Relaxed structures from a DFT study of randomly placed C atoms on Si sites in TiSi2 (Fddd); 6.2 per 100 lattice sites, or 9% of the Si sites

They can include metastable forms, forms that only their symmetry keeps from distorting, and reference structures, such as a clean host or a free molecule. Many lattices were held, and may come from another functional. Learned potentials proposed many of the starting structures, and made any amorphous part.

A periodic cell (13 C, 127 Si and 70 Ti atoms), relaxed in PBEsol with the lattice free:
210
Lattice="-4.7371 -12.087 4.1601 4.7462 4.064 12.5909 -11.8871 8.0943 4.2156" pbc="T T T"
Si -1.179 -3.33 2.039
Ti -3.551 -2.02 2.09
Si -1.191 -0.701 2.102
Si -3.573 0.686 2.142
Si -4.737 -10.797 4.131
Ti 0.049 0.065 4.143
Si -2.335 -6.765 4.177
Si -4.705 -5.351 4.201
Ti -7.209 -3.992 4.24
Ti -2.334 -4.034 4.181
Si -4.696 -2.665 4.247
Si -2.371 -1.281 4.233
Si -7.178 1.261 4.174
Si -2.38 1.349 4.23
Si -9.518 2.678 4.188
Si -9.493 5.328 4.168
Ti -4.674 -8.104 4.342
Si -7.106 -1.288 4.31
Si -4.761 2.803 4.261
Ti -7.083 3.976 4.315
Ti -4.717 0.023 4.358
Ti -8.398 -5.942 6.137
Si -10.646 -4.701 6.209
Ti -10.578 -1.98 6.2
Ti -10.683 6.086 6.246
Ti -5.878 -10.02 6.263
Si -8.316 -8.724 6.294
Si -10.696 -7.348 6.339
Si -5.978 -7.3 6.344
Ti -3.564 -6.14 6.302
Si -1.176 -4.754 6.281
Si -5.929 -4.66 6.283
Si -3.499 -3.266 6.287
Si -8.365 -3.227 6.268
Ti -1.103 -2.037 6.271
Si -13.039 -0.686 6.341
Si -10.699 0.721 6.275
Si -1.191 0.682 6.274
Si -6.044 1.076 6.273
Ti -13.048 2.04 6.281
Ti 1.164 1.996 6.323
Ti -3.633 2.057 6.341
Ti -8.265 2.159 6.294
Si -10.687 3.376 6.297
Si -1.205 3.353 6.284
Si -8.296 4.883 6.312
Si -3.57 4.858 6.324
Ti -5.889 -1.901 6.355
Si -8.262 -0.57 6.422
C -4.141 -8.488 6.482
C -5.955 3.034 6.513
Ti -5.975 6.199 6.485
C -4.583 0.033 7.021
Si -4.699 -9.324 8.285
Ti -2.463 -8.048 8.338
Si -11.866 -5.365 8.321
Ti -14.247 -4.022 8.3
Si -11.892 -2.752 8.273
Si -9.445 1.334 8.304
Si 2.402 2.77 8.264
Si -7.05 3.197 8.268
Ti -4.794 4.085 8.305
Si -11.867 5.385 8.349
Si -9.528 6.807 8.329
Ti -7.159 -7.996 8.411
Si -9.525 -6.664 8.424
Si -4.801 -6.649 8.441
Si -7.201 -5.254 8.373
Si -2.371 -5.335 8.373
Ti -4.744 -3.96 8.38
Si -7.152 -2.591 8.432
Si -2.322 -2.623 8.359
Si -4.651 -1.341 8.407
Si 0.013 -1.076 8.351
Ti -2.333 0.095 8.379
Si -11.85 2.706 8.414
Si -2.401 2.808 8.376
Ti -0.02 3.976 8.414
Ti -9.43 4.087 8.381
Si -2.403 5.454 8.446
Ti -9.586 -3.942 8.501
Si -14.225 -1.315 8.5
Ti -11.789 -0.036 8.482
C 0.016 1.184 8.506
Si -4.657 1.394 8.545
C -6.967 5.238 8.492
Ti -7.088 7.81 8.477
Si -9.563 -1.242 8.601
Ti -7.13 0.128 8.571
Si 1.116 0.762 10.323
Si -5.962 5.07 10.332
Ti -8.238 6.053 10.32
Ti -1.186 -6.18 10.447
Si -13.023 -4.608 10.394
Si -15.375 -3.23 10.411
Ti 1.197 -2.019 10.414
C -10.566 -0.744 10.371
Ti -1.142 2.003 10.393
Si -8.314 2.975 10.428
Si -10.681 7.329 10.445
Si -8.328 8.749 10.431
Si -3.575 -7.368 10.514
Ti -5.988 -5.954 10.499
Si -3.56 -4.715 10.481
C -11.206 -3.666 10.496
Si -1.159 -3.355 10.467
Si -5.898 -3.26 10.486
Ti -12.707 -1.965 10.518
Ti -3.504 -1.997 10.502
Si -5.733 -0.662 10.474
Si -1.177 -0.74 10.501
Si -13.118 0.664 10.477
Ti -10.634 1.781 10.453
Ti -5.985 2.003 10.47
Si -3.606 3.392 10.486
Si 1.207 3.359 10.502
Si -10.654 4.695 10.451
Si -1.185 4.745 10.513
C -5.884 7.189 10.496
C -1.8 -8.477 10.582
Si -8.295 -4.522 10.563
Ti -8.099 -1.692 10.606
Si -3.475 0.718 10.556
C -8.067 0.892 10.568
Ti -3.581 6.11 10.555
Si -10.348 -2.361 11.609
Ti -9.456 -0.016 12.225
Si -7.13 0.972 12.449
Si -7.074 6.803 12.412
Si 0.009 -5.374 12.532
Si -14.223 -2.635 12.486
Si -11.911 1.333 12.512
Si 2.366 1.336 12.524
Si -9.517 2.781 12.528
Ti -7.119 4.034 12.486
Si -9.476 5.397 12.5
Ti -4.788 7.989 12.501
Ti -9.527 8.172 12.516
Si -7.096 9.401 12.484
Si -2.419 -6.672 12.606
Si -4.755 -5.314 12.591
Ti -2.347 -4.003 12.581
Ti -7.096 -3.742 12.621
Si -4.68 -2.692 12.623
Si 0.036 -2.698 12.569
Si -2.351 -1.265 12.629
C -7.29 -1.151 12.627
Ti -4.733 -0.028 12.643
Ti 0.016 0.041 12.57
Si -4.77 2.684 12.594
Si -0.004 2.749 12.578
Ti -2.381 4.048 12.61
Ti -11.862 4.082 12.566
Ti 2.378 4.066 12.577
Si -4.758 5.266 12.594
Si -0.007 5.41 12.635
Si -2.362 6.749 12.633
Si -2.351 1.373 12.657
Si -9.429 -4.994 12.763
Si -12.324 -0.988 13.567
Ti -10.477 -2.386 14.384
Si -8.219 -0.804 14.364
Si -10.547 0.613 14.518
Si -1.14 -7.361 14.594
Ti -8.309 1.99 14.589
Si -8.316 4.749 14.618
Ti -5.964 6.098 14.634
Si -8.324 7.386 14.603
Si -5.944 8.81 14.619
Ti -8.322 10.113 14.604
Ti -3.545 -6.017 14.695
Si -5.902 -4.667 14.693
Si -1.126 -4.705 14.704
Si -3.48 -3.336 14.677
Si 1.213 -3.327 14.687
Ti -1.142 -1.993 14.685
Si 1.213 -0.676 14.666
Si -1.168 0.709 14.742
Si -5.946 0.813 14.668
Si -10.683 3.317 14.656
Si -5.983 3.358 14.661
Si -3.608 4.731 14.695
Ti -1.194 6.084 14.739
Si -3.566 7.429 14.705
Si -8.138 -3.317 14.798
Ti -5.856 -1.918 14.77
Si -3.621 -0.729 14.843
Si -1.17 3.366 14.756
Ti -3.621 1.987 14.871
C -4.599 -1.453 16.631
Si -9.512 -1.363 16.589
Ti -11.939 0.005 16.553
Ti -7.122 -0.049 16.676
Si -9.515 1.302 16.704
Si -7.162 2.688 16.75
Si -9.503 6.793 16.741
Ti -7.13 8.096 16.741
Si -7.146 10.823 16.722
Si -2.362 -5.307 16.784
Ti -4.723 -3.896 16.787
Si -7.08 -2.696 16.834
Si -2.309 -2.672 16.77
Ti -4.75 3.941 16.812
Ti -9.491 4.038 16.765
Si -7.136 5.368 16.752
C -4.293 1.643 17.027
Si -10.692 -0.657 18.729
Ti -8.332 -1.942 18.811
Si -8.303 0.746 18.77
Ti -10.65 2.059 18.857

A periodic cell (13 C, 127 Si and 70 Ti atoms), relaxed in PBEsol with the lattice free:
210
Lattice="-11.8307 -4.0248 -0.0216 2.4018 -12.1335 8.4066 -2.3547 8.0838 12.5896" pbc="T T T"
Ti -3.621 -1.952 1.846
Si -5.895 -3.345 2.025
Si -5.916 -0.69 2.029
Ti -10.653 -6.066 2.103
Si -8.27 -4.729 2.089
Si -1.219 -3.353 2.107
Si -10.672 -3.334 2.052
Ti -8.282 -2.017 2.082
Si -1.213 -0.712 2.064
Si -4.763 -5.375 4.111
Si -4.675 -2.771 4.113
Ti -9.413 -8.085 4.221
Si -7.17 -6.688 4.19
Si -9.472 -5.336 4.215
Ti -2.379 -4.21 4.179
Ti -11.862 -4.04 4.162
Ti -7.077 -4.028 4.157
Si -9.511 -2.671 4.161
Si 0.003 -2.737 4.239
Si -7.044 -1.353 4.206
Si -2.425 -1.448 4.151
Si -11.875 -1.301 4.184
Ti -4.724 -0.035 4.174
Si -2.395 1.328 4.233
Si 0.015 -5.325 4.295
C -1.783 -6.527 4.381
Si -3.63 -8.798 6.11
Ti -3.453 -6.125 6.114
Si -8.177 -8.851 6.194
Si -1.204 -7.37 6.203
Si -5.877 -7.341 6.167
Si -5.793 -4.71 6.245
Si -8.356 -3.403 6.188
Si -8.306 -11.454 6.316
Ti -10.617 -10.062 6.326
Ti -5.904 -10.071 6.283
Si 1.193 -8.822 6.265
Si -10.708 -4.7 6.271
Ti -5.748 -2.014 6.345
Ti -1.196 -2.001 6.307
Ti -10.637 -1.908 6.29
Si -8.202 -0.742 6.339
Si -3.492 -0.658 6.264
Si -5.864 0.695 6.343
Si -1.2 0.689 6.319
Si -1.244 3.327 6.297
Si -10.537 -7.336 6.419
Ti -8.303 -6.093 6.396
Si -1.216 -4.638 6.372
C -10.461 0.571 6.428
Ti -3.62 1.977 6.489
C -3.599 -1.895 7.69
C -9.6 -6.659 8.233
Si -7.21 -2.835 8.222
Si -9.531 1.278 8.217
Si -9.502 -14.863 8.277
Ti 0.094 -12.155 8.279
Ti -2.419 -8.194 8.318
Ti -7.006 -8.133 8.309
Si -4.688 -7.065 8.298
Si -2.42 -5.47 8.339
Ti -4.679 -3.835 8.334
Ti -11.745 0.03 8.251
Si -7.165 2.646 8.276
Si -7.086 -13.453 8.379
Ti -9.459 -12.144 8.388
Ti -4.722 -12.045 8.389
Si -2.283 -11.005 8.371
Si -7.096 -10.824 8.39
Si 0.01 -9.409 8.375
Si -9.416 -9.338 8.391
Si 0.019 -6.793 8.402
Si -6.953 -5.384 8.353
Si -11.875 -5.329 8.434
Ti -9.414 -4.183 8.357
Ti 0.083 -4.011 8.441
Si -2.247 -2.987 8.39
Si -11.788 -2.715 8.36
Si -9.419 -1.378 8.419
Ti -6.989 -0.072 8.418
Ti -2.316 -0.08 8.504
C -4.646 1.518 8.527
Si -2.3 2.686 8.479
Ti -4.783 3.962 8.507
C -4.768 -9.188 8.617
C -5.946 -1.964 9.36
C -6.131 4.574 10.236
Ti -10.499 -6.109 10.313
Ti -3.584 -1.889 10.281
Si -3.702 0.788 10.303
Ti -5.848 2.131 10.316
Ti -3.555 -10.076 10.355
Si -5.812 -8.844 10.362
Si -8.224 -7.387 10.381
Ti -5.821 -6.062 10.433
Si -3.488 -4.688 10.437
Si -10.555 -3.363 10.431
Si -12.956 0.67 10.449
Si -8.277 0.72 10.43
Ti -10.6 2.011 10.423
Si -8.267 3.349 10.41
Si -8.243 -12.814 10.516
Si -1.116 -11.399 10.479
Ti -8.243 -10.092 10.479
Ti 1.212 -10.118 10.489
Si -10.599 -8.814 10.499
Si -1.164 -8.788 10.469
Si 1.22 -7.381 10.521
Si -3.478 -7.31 10.485
Ti -1.157 -6.025 10.479
Si -8.169 -4.771 10.474
Si -1.12 -3.201 10.5
Ti -8.188 -2.023 10.49
Si -10.62 -0.716 10.484
Ti -1.135 1.884 10.538
Si -3.46 3.426 10.543
Ti -3.496 6.193 10.477
Si -5.924 -11.457 10.551
Si -5.814 -3.438 10.587
C -1.406 -0.577 10.564
Si -5.979 -0.545 10.628
Ti -11.863 -4.06 12.426
Si -2.281 -1.284 12.352
Ti -6.987 4.232 12.363
Si -7.042 -9.359 12.543
Si -11.729 -6.75 12.532
Si -7.041 -6.763 12.543
Si -9.428 -5.338 12.539
Si -6.998 1.437 12.495
Si -9.422 2.751 12.542
Si -4.633 5.347 12.489
Si -9.408 -10.8 12.628
Si -4.646 -10.826 12.565
Si -2.325 -9.428 12.593
Ti -9.405 -8.067 12.574
Ti -4.677 -8.095 12.561
Ti 0.008 -8.082 12.606
Si -2.317 -6.769 12.608
Si 0.034 -5.356 12.62
Si -4.667 -5.347 12.578
Ti -7.061 -3.995 12.612
Ti -2.305 -4.014 12.572
Si -9.458 -2.718 12.595
Si -4.642 -2.639 12.55
Ti -9.396 0.021 12.626
Ti -4.696 0.041 12.575
Si -11.797 1.342 12.552
Si -2.41 1.348 12.634
Si -4.685 2.749 12.572
Ti -2.294 4.039 12.623
Ti -11.783 4.059 12.581
Si -9.465 5.408 12.573
Si -2.288 6.737 12.615
Si -11.76 -1.335 12.651
Si -7.155 -1.257 12.709
Ti -7.126 -12.079 12.769
C -8.241 -0.553 14.342
Ti -5.913 -10.174 14.619
Si -8.242 -8.829 14.648
Si -10.6 -4.686 14.645
Ti -1.148 -1.997 14.621
Si -3.484 -0.73 14.626
Ti -8.287 1.898 14.631
Si -5.953 3.361 14.581
Ti -10.608 -10.127 14.695
Si -3.517 -8.797 14.685
Si -10.625 -7.369 14.711
Si -5.858 -7.397 14.68
Ti -8.239 -6.067 14.663
Ti -3.515 -6.061 14.721
Si -5.854 -4.76 14.692
Si -1.142 -4.731 14.729
Si -8.213 -3.323 14.684
Si -3.491 -3.33 14.688
Ti -5.873 -2.002 14.661
Si -12.993 -0.69 14.731
Si -5.923 0.673 14.728
Si -1.14 0.699 14.657
Si -10.697 0.783 14.672
Si -1.173 -7.401 14.753
Ti -3.585 1.984 14.821
Ti -10.34 -1.79 14.926
Ti -7.654 -0.411 16.364
Ti -7.071 -8.119 16.749
Si -11.794 -5.314 16.74
Si -4.708 -1.277 16.727
Si -9.425 -9.374 16.765
Si -9.414 -6.717 16.78
Si 0.041 -6.749 16.817
Si -7.039 -5.409 16.81
Si -2.339 -5.348 16.815
Ti -4.674 -4.069 16.824
Ti -9.412 -3.895 16.789
Si -6.959 -2.879 16.787
Si -11.819 -2.679 16.798
Si -2.318 -2.728 16.791
Ti -2.369 0.049 16.759
Si -4.614 -6.814 16.915
Ti -0.026 -3.992 16.977
C -9.615 -1.365 17.084
Si -10.526 -8.806 18.913
Si -8.215 -7.389 18.868
Ti -10.648 -6.102 18.853
Si -8.233 -4.712 18.881
Si -5.87 -3.267 18.901
Ti -3.531 -2.022 18.861
Ti -5.78 -6.072 18.986
Si -3.578 -4.841 18.991
C -0.874 -3.49 19.118
C -4.485 -5.443 20.783

A periodic cell (13 C, 127 Si and 70 Ti atoms), relaxed in PBEsol with the lattice free:
210
Lattice="-11.8244 0.0074 -4.118 -2.421 -12.1138 8.4138 -2.4594 8.0744 12.6066" pbc="T T T"
Si -10.655 0.721 -2.037
Si -8.355 -0.681 -1.947
Si -11.769 -2.628 0.001
Si -7.076 -2.639 0.013
Si -4.755 -1.305 0.001
Ti -2.381 0.028 0
Ti -7.078 0.17 -0.014
Ti -9.446 -3.994 0.05
Si -9.501 -1.297 0.091
Ti -11.827 0.03 0.1
Si -9.512 1.319 0.122
Si -11.883 -5.313 0.163
C -12.508 -4.529 1.937
Ti -6.003 2.028 1.98
Si -8.281 -4.745 2.142
Si -10.654 -3.345 2.13
Si -5.923 -3.337 2.133
Si -1.212 -3.321 2.123
Ti -3.561 -2 2.11
Si -5.951 -0.694 2.12
Si -1.203 -0.647 2.118
Si -3.582 0.72 2.08
Si -13.04 -7.393 2.217
Ti -10.714 -6.022 2.18
Ti -13.027 -2.2 2.187
Ti -8.293 -2.043 2.165
Si -10.67 -0.716 2.239
Si -13.05 0.645 2.231
Si -8.342 0.636 2.214
Ti -10.668 2.003 2.232
Si -13.036 3.319 2.178
Ti -12.013 -4.179 4.104
Si -7.126 -6.809 4.244
Si -9.489 -5.371 4.242
Si -4.734 -2.722 4.229
Si -2.362 -1.32 4.248
Ti -4.706 -0.027 4.228
Si -7.086 1.299 4.247
Si -2.365 1.321 4.181
Si -4.797 2.696 4.2
Si -11.776 -9.47 4.342
Ti -9.456 -8.115 4.272
Si -11.843 -6.825 4.275
Si -4.738 -5.368 4.266
Ti -7.121 -4.026 4.251
Ti -2.301 -4.041 4.33
Si -9.521 -2.758 4.266
Si -11.875 -1.389 4.291
Si -7.09 -1.327 4.26
Si -11.826 1.255 4.325
Si -9.446 2.697 4.319
Ti -11.852 4.033 4.301
Ti -7.13 4.031 4.256
Ti -9.416 -0.077 4.441
C -14.005 -3.797 6.026
Ti -6.013 -10.092 6.184
Si -8.253 -9.047 6.205
Si -3.545 -8.749 6.332
Si -5.97 -7.396 6.316
Ti -8.343 -6.067 6.344
Ti -13.097 -5.966 6.261
Si -10.737 -4.668 6.294
Si -8.311 -3.28 6.332
Si -5.884 0.614 6.302
Ti -3.554 1.998 6.282
C -8.441 -11.181 6.427
Si -13.018 -8.748 6.395
Si -10.686 -7.334 6.36
Ti -3.526 -5.995 6.444
Si -5.966 -4.752 6.352
Si -3.607 -3.323 6.369
Ti -5.895 -2.034 6.366
Ti -10.675 -1.888 6.379
Si -3.542 -0.759 6.407
Si -10.642 0.776 6.44
Ti -13.067 1.944 6.426
Si -10.661 3.334 6.385
Si -6.006 3.278 6.427
Si -8.307 4.678 6.364
Ti -8.232 1.907 6.483
Si -12.974 4.791 6.507
Ti -10.587 -10.045 6.588
C -13.275 -0.514 6.645
C -8.831 -0.415 6.593
Ti -10.695 6.089 6.6
Si -7.198 -10.848 8.243
Ti -14.247 -4.006 8.228
Si -4.69 1.318 8.345
C -6.655 2.415 8.251
C -12.012 5.278 8.323
C -9.328 6.875 8.317
Si -2.435 -10.705 8.423
Si -4.835 -9.378 8.369
Ti -7.259 -8.124 8.396
Si -14.31 -6.782 8.351
Si -9.543 -6.78 8.444
Si -4.925 -6.84 8.443
Si -11.899 -5.309 8.406
Ti -9.54 -3.975 8.418
Si -7.165 -2.698 8.421
Si -14.197 -1.268 8.368
Si -9.438 -1.231 8.367
Ti -11.992 0.021 8.357
Si -2.373 2.685 8.43
Ti -4.81 4.002 8.436
Si -7.148 5.354 8.435
Si -2.382 5.353 8.422
Si -14.225 -9.405 8.538
Ti -11.857 -8.093 8.475
Ti -2.517 -7.888 8.548
C -3.206 -5.793 8.482
Si -7.206 -5.335 8.459
Ti -4.756 -4.113 8.457
Si -2.371 -2.794 8.487
Si -11.909 -2.723 8.451
Ti -7.136 0.093 8.466
Si -14.338 1.407 8.521
Si -9.567 1.583 8.536
Si -11.922 2.954 8.495
Ti -14.254 4.132 8.512
Ti -9.672 4.382 8.455
Si -4.907 -1.286 8.624
Ti -2.296 -0.115 8.632
C -9.751 -9.447 8.691
Si -3.655 -5.368 10.341
C -6 -0.48 10.314
Ti -6.051 2.004 10.341
Si -8.378 3.428 10.434
Ti -13.048 6.045 10.436
Ti -8.451 6.237 10.388
Ti -3.616 -9.953 10.519
Si -10.661 -8.826 10.48
Si -6.066 -8.803 10.491
Si -8.387 -7.352 10.545
Si -13.111 -4.721 10.534
Si -6 -3.327 10.519
Ti -8.335 -1.953 10.518
Ti -3.53 -2.047 10.508
Si -10.748 -0.669 10.52
Si -3.645 0.729 10.513
Si -8.416 0.763 10.541
Si -3.589 3.361 10.524
Si -5.997 4.752 10.521
Ti -3.621 6.056 10.501
Si -5.96 7.37 10.51
Si -13.097 -7.372 10.572
Ti -10.755 -6.061 10.554
Ti -6.028 -6.1 10.562
Si -8.408 -4.721 10.555
Si -10.752 -3.294 10.553
Ti -13.104 -1.979 10.568
Si -13.107 0.731 10.569
Ti -10.782 2.087 10.588
Si -13.142 3.323 10.617
Si -10.767 4.806 10.585
C -3.661 -7.383 10.784
Ti -4.931 -0.038 12.443
Ti -4.773 -8.051 12.531
Si -4.822 -5.272 12.623
Ti -7.203 -4.002 12.634
Si -4.802 -2.724 12.569
Si -7.219 -1.276 12.622
Ti -9.572 0.044 12.639
Si -7.202 1.342 12.606
Si -4.87 2.709 12.579
Si -9.519 2.769 12.625
Ti -7.192 4.065 12.617
Si -4.84 5.378 12.614
Si -2.52 6.818 12.584
Si -11.935 -6.759 12.717
Si -7.197 -6.77 12.653
Si -14.255 -5.354 12.72
Si -9.579 -5.338 12.686
Ti -11.912 -4.033 12.713
Si -14.275 -2.711 12.69
Si -9.583 -2.686 12.694
Si -11.888 -1.312 12.714
Ti -14.299 0.025 12.694
Si -11.942 1.351 12.695
Si -3.637 -0.686 14.63
Si -5.986 -7.406 14.734
Ti -3.621 -6.085 14.698
Si -6.01 -4.754 14.716
Si -3.594 -3.341 14.653
Ti -5.995 -2.021 14.689
Si -8.389 -0.721 14.741
Si -5.996 0.704 14.701
Ti -3.669 2.046 14.737
Ti -8.383 -6.108 14.757
Si -15.513 -4.713 14.768
Si -8.39 -3.354 14.773
Si -13.113 -3.278 14.841
Ti -15.48 -2.022 14.813
Si -13.122 -0.71 14.804
Si -10.755 0.711 14.763
Ti -8.377 2.004 14.755
Si -6.006 3.359 14.76
Si -10.79 -4.776 14.929
Ti -10.716 -2 15.031
Si -7.192 -5.354 16.819
Ti -4.825 -4.021 16.795
Si -7.165 -2.699 16.799
Si -4.816 -1.291 16.794
Ti -7.201 -0.004 16.828
Ti -14.308 -4.207 16.9
Si -4.839 1.338 16.865
Ti -9.639 -3.907 16.974
C -9.974 -1.436 17.009
Si -11.978 -3.171 17.168
Si -6.029 -3.33 18.913
